Relaxed crystal structures

GeMoO5 (P4/nmm), relaxed in r2SCAN+rVV10:
{"group": "P4/nmm", "origin": 2, "cell": {"a": 6.661, "c": 4.026}, "sites": [["Ge", "2a", 0.75, 0.25, 0], ["Mo", "2c", 0.25, 0.25, 0.16], ["O", "2c", 0.25, 0.25, 0.7373], ["O", "8i", 0.25, 0.5315, 0.2376]]}

GeMoO5 (P21/c), relaxed in r2SCAN+rVV10:
{"group": "P2_1/n", "cell": {"a": 12.361, "b": 4.613, "c": 5.195, "beta": 102.35}, "sites": [["Ge", "4e", 0.1559, 0.2421, 0.2918], ["Mo", "4e", 0.1247, 0.7456, 0.7704], ["O", "4e", 0.0083, 0.0978, 0.251], ["O", "4e", 0.1065, 0.5582, 0.469], ["O", "4e", 0.1092, 0.4373, 0.9763], ["O", "4e", 0.2958, 0.4254, 0.3728], ["O", "4e", 0.3011, 0.5709, 0.872]]}

GeMoO5 (P-1), relaxed in r2SCAN+rVV10:
{"group": "P-1", "cell": {"a": 6.629, "b": 4.639, "c": 5.192, "alpha": 89.96, "beta": 102.42, "gamma": 111.23}, "sites": [["Ge", "2i", 0.3094, 0.3964, 0.2855], ["Mo", "2i", 0.2521, 0.8667, 0.7804], ["O", "2i", 0.0141, 0.1084, 0.2547], ["O", "2i", 0.2212, 0.6728, 0.4714], ["O", "2i", 0.208, 0.5353, 0.9705], ["O", "2i", 0.5956, 0.7191, 0.3737], ["O", "2i", 0.5964, 0.8685, 0.879]]}

GeMoO5 (C2/m), relaxed in r2SCAN+rVV10:
{"group": "C2/m", "cell": {"a": 22.565, "b": 3.652, "c": 3.87, "beta": 88.86}, "sites": [["Ge", "4i", 0.0474, 0, 0.7401], ["Mo", "4i", 0.1618, 0.5, 0.8238], ["O", "4i", 0.0341, 0, 0.2469], ["O", "4i", 0.0658, 0.5, 0.7495], ["O", "4i", 0.1349, 0, 0.7479], ["O", "4i", 0.1555, 0.5, 0.2683], ["O", "4i", 0.2355, 0.5, 0.7493]]}

GeMoO5 (P21/c), relaxed in r2SCAN+rVV10:
{"group": "P2_1/c", "cell": {"a": 12.466, "b": 4.553, "c": 5.357, "beta": 100.56}, "sites": [["Ge", "4e", 0.0953, 0.015, 0.8892], ["Mo", "4e", 0.3126, 0.983, 0.6647], ["O", "4e", 0.0406, 0.6932, 0.651], ["O", "4e", 0.1559, 0.3047, 0.1366], ["O", "4e", 0.2315, 0.6914, 0.4438], ["O", "4e", 0.3505, 0.282, 0.931], ["O", "4e", 0.4255, 0.7883, 0.7766]]}

GeMoO5 (Pbcn), relaxed in r2SCAN+rVV10:
{"group": "Pbcn", "cell": {"a": 22.789, "b": 5.532, "c": 4.827}, "sites": [["Ge", "8d", 0.2044, 0.1581, 0.2674], ["Mo", "8d", 0.0998, 0.3097, 0.7864], ["O", "8d", 0.0543, 0.1033, 0.9137], ["O", "8d", 0.0633, 0.407, 0.4737], ["O", "8d", 0.1529, 0.3661, 0.1082], ["O", "8d", 0.1604, 0.114, 0.5986], ["O", "8d", 0.2523, 0.3898, 0.4387]]}

GeMoO5 (P21/c), relaxed in r2SCAN+rVV10:
{"group": "P2_1/c", "cell": {"a": 24.676, "b": 4.551, "c": 5.354, "beta": 88.89}, "sites": [["Ge", "4e", 0.048, -0.0038, 0.8472], ["Ge", "4e", 0.1432, 0.0122, 0.5388], ["Mo", "4e", 0.2511, 0.9836, 0.2121], ["Mo", "4e", 0.438, 0.0272, 0.6694], ["O", "4e", 0.0191, 0.6874, 0.6364], ["O", "4e", 0.076, 0.3101, 0.059], ["O", "4e", 0.1154, 0.6903, 0.3273], ["O", "4e", 0.1732, 0.306, 0.7573], ["O", "4e", 0.2108, 0.6919, 0.0293], ["O", "4e", 0.27, 0.2821, 0.4601], ["O", "4e", 0.307, 0.7878, 0.2712], ["O", "4e", 0.3801, 0.2132, 0.6415], ["O", "4e", 0.4229, 0.7322, 0.4147], ["O", "4e", 0.4786, 0.2898, 0.867]]}

GeMoO5 (P-1), relaxed in r2SCAN+rVV10:
{"group": "P-1", "cell": {"a": 30.959, "b": 4.628, "c": 5.22, "alpha": 89.97, "beta": 92.68, "gamma": 85.8}, "sites": [["Ge", "2i", 0.3114, 0.0887, 0.1777], ["Ge", "2i", 0.385, 0.0603, 0.5191], ["Ge", "2i", 0.3856, 0.5538, 0.0065], ["Ge", "2i", 0.462, 0.0181, 0.8374], ["Ge", "2i", 0.4614, 0.5191, 0.3385], ["Mo", "2i", 0.0771, 0.2129, 0.2502], ["Mo", "2i", 0.049, 0.7264, 0.7334], ["Mo", "2i", 0.2016, 0.1527, 0.233], ["Mo", "2i", 0.1753, 0.6731, 0.7151], ["Mo", "2i", 0.2979, 0.5826, 0.6806], ["O", "2i", 0.0017, 0.106, 0.2535], ["O", "2i", 0.0465, 0.5416, 0.4279], ["O", "2i", 0.0472, 0.424, 0.9443], ["O", "2i", 0.0788, 0.9087, 0.0401], ["O", "2i", 0.0794, 0.0258, 0.5561], ["O", "2i", 0.1277, 0.3319, 0.2372], ["O", "2i", 0.1248, 0.5487, 0.7302], ["O", "2i", 0.1711, 0.8516, 0.4047], ["O", "2i", 0.1717, 0.9758, 0.9252], ["O", "2i", 0.2035, 0.4548, 0.0269], ["O", "2i", 0.2037, 0.3321, 0.5368], ["O", "2i", 0.2524, 0.9668, 0.2124], ["O", "2i", 0.2476, 0.7718, 0.7099], ["O", "2i", 0.2895, 0.4068, 0.3825], ["O", "2i", 0.2886, 0.2848, 0.8929], ["O", "2i", 0.3299, 0.7636, -0.0076], ["O", "2i", 0.3293, 0.9034, 0.4912], ["O", "2i", 0.3644, 0.242, 0.2099], ["O", "2i", 0.3634, 0.3862, 0.712], ["O", "2i", 0.4068, 0.7232, 0.3139], ["O", "2i", 0.4074, 0.8636, 0.8148], ["O", "2i", 0.4399, 0.3498, 0.0359], ["O", "2i", 0.4397, 0.2066, 0.5366], ["O", "2i", 0.4841, 0.6868, 0.6391], ["O", "2i", 0.4838, 0.8286, 0.1392]]}

GeMoO5 (Pnma), relaxed in r2SCAN+rVV10:
{"group": "Pnma", "cell": {"a": 7.798, "b": 6.554, "c": 7.471}, "sites": [["Ge", "4c", 0.8826, 0.25, 0.8748], ["Mo", "4c", 0.1652, 0.25, 0.244], ["O", "4c", 0.6964, 0.25, 0.0076], ["O", "4c", 0.0648, 0.25, 1.0091], ["O", "8d", 0.8782, 0.0348, 0.7411], ["O", "4c", 0.3743, 0.25, 0.1799]]}

GeMoO5 (C2/c), no spin, relaxed in r2SCAN+rVV10:
{"group": "C2/c", "cell": {"a": 6.656, "b": 8.873, "c": 6.685, "beta": 109.5}, "sites": [["Ge", "4b", 0, 0.5, 0], ["Mo", "4e", 0, 0.1715, 0.25], ["O", "8f", 0.2048, 0.0618, 0.431], ["O", "8f", 0.1007, 0.2979, 0.1057], ["O", "4e", 0, 0.5661, 0.25]]}

GeMoO5 (P-1), no spin, relaxed in r2SCAN+rVV10:
{"group": "P-1", "cell": {"a": 18.498, "b": 4.631, "c": 5.219, "alpha": 89.96, "beta": 86.46, "gamma": 82.97}, "sites": [["Ge", "2i", 0.3114, 0.5887, 0.5732], ["Ge", "2i", 0.4348, 0.5362, 0.868], ["Ge", "2i", 0.4368, 0.0289, 0.3546], ["Mo", "2i", 0.1265, 0.6908, 0.7002], ["Mo", "2i", 0.0829, 0.2192, 0.1989], ["Mo", "2i", 0.2889, 0.0877, 0.0854], ["O", "2i", 0.0021, 0.8893, 0.7527], ["O", "2i", 0.0758, 0.3974, 0.8909], ["O", "2i", 0.0766, 0.5235, 0.4104], ["O", "2i", 0.13, 0.9922, 0.4934], ["O", "2i", 0.1305, 0.8677, 0.0029], ["O", "2i", 0.212, 0.4883, 0.6464], ["O", "2i", 0.204, 0.2928, 0.1474], ["O", "2i", 0.275, 0.9151, 0.7923], ["O", "2i", 0.2732, 0.7922, 0.3029], ["O", "2i", 0.3426, 0.257, 0.3767], ["O", "2i", 0.3412, 0.3991, 0.8762], ["O", "2i", 0.4008, 0.7238, 0.5712], ["O", "2i", 0.3992, 0.8702, 0.0739], ["O", "2i", 0.4712, 0.191, 0.6503], ["O", "2i", 0.4723, 0.3354, 0.1505]]}

GeMoO5 (Cc), relaxed in r2SCAN+rVV10:
{"group": "Cc", "cell": {"a": 62.287, "b": 4.645, "c": 5.264, "beta": 86.1}, "sites": [["Ge", "4a", 0, 0.75, 0], ["Ge", "4a", 0.0379, 0.7477, 0.6683], ["Ge", "4a", 0.9621, 0.7527, 0.3316], ["Ge", "4a", 0.0756, 0.7615, 0.3338], ["Ge", "4a", 0.9244, 0.7375, 0.666], ["Mo", "4a", 0.118, 0.7372, -0.0194], ["Mo", "4a", 0.8819, 0.7667, 1.0257], ["Mo", "4a", 0.1807, 0.77, 0.0783], ["Mo", "4a", 0.8176, 0.7244, 0.9195], ["Mo", "4a", 0.2445, 0.716, 1.0657], ["O", "4a", 0.0111, 0.071, 0.1982], ["O", "4a", 0.9889, 0.4291, 0.8016], ["O", "4a", 0.0268, 0.431, 0.4704], ["O", "4a", 0.9732, 0.0689, 0.5295], ["O", "4a", 0.0486, 0.0685, 0.8664], ["O", "4a", 0.9513, 0.4322, 0.1332], ["O", "4a", 0.0649, 0.431, 0.1357], ["O", "4a", 0.9351, 0.0689, 0.8644], ["O", "4a", 0.0868, 0.0695, 0.5344], ["O", "4a", 0.913, 0.4314, 0.4643], ["O", "4a", 0.103, 0.4262, 0.8149], ["O", "4a", 0.8971, 0.075, 0.1831], ["O", "4a", 0.1241, 0.0642, 0.195], ["O", "4a", 0.8754, 0.444, 0.798], ["O", "4a", 0.1419, 0.5845, 0.0388], ["O", "4a", 0.8587, 0.9276, 0.9589], ["O", "4a", 0.1666, 0.0522, 0.8499], ["O", "4a", 0.8325, 0.4527, 0.145], ["O", "4a", 0.1827, 0.4327, 0.2455], ["O", "4a", 0.8162, 0.0594, 0.7396], ["O", "4a", 0.2058, 0.9042, 0.0752], ["O", "4a", 0.793, 0.5865, 0.9199], ["O", "4a", 0.2299, 0.447, 0.8767], ["O", "4a", 0.2468, 0.0389, 0.2907], ["O", "4a", 0.2691, 0.5778, 1.0713]]}

GeMoO5 (P4/n), no spin, relaxed in r2SCAN+rVV10:
{"group": "P4/n", "origin": 2, "cell": {"a": 6.546, "c": 4.007}, "sites": [["Ge", "2a", 0.25, 0.75, 0], ["Mo", "2c", 0.25, 0.25, 0.1581], ["O", "2c", 0.25, 0.25, 0.7333], ["O", "8g", 0.0321, 0.6952, 0.7643]]}
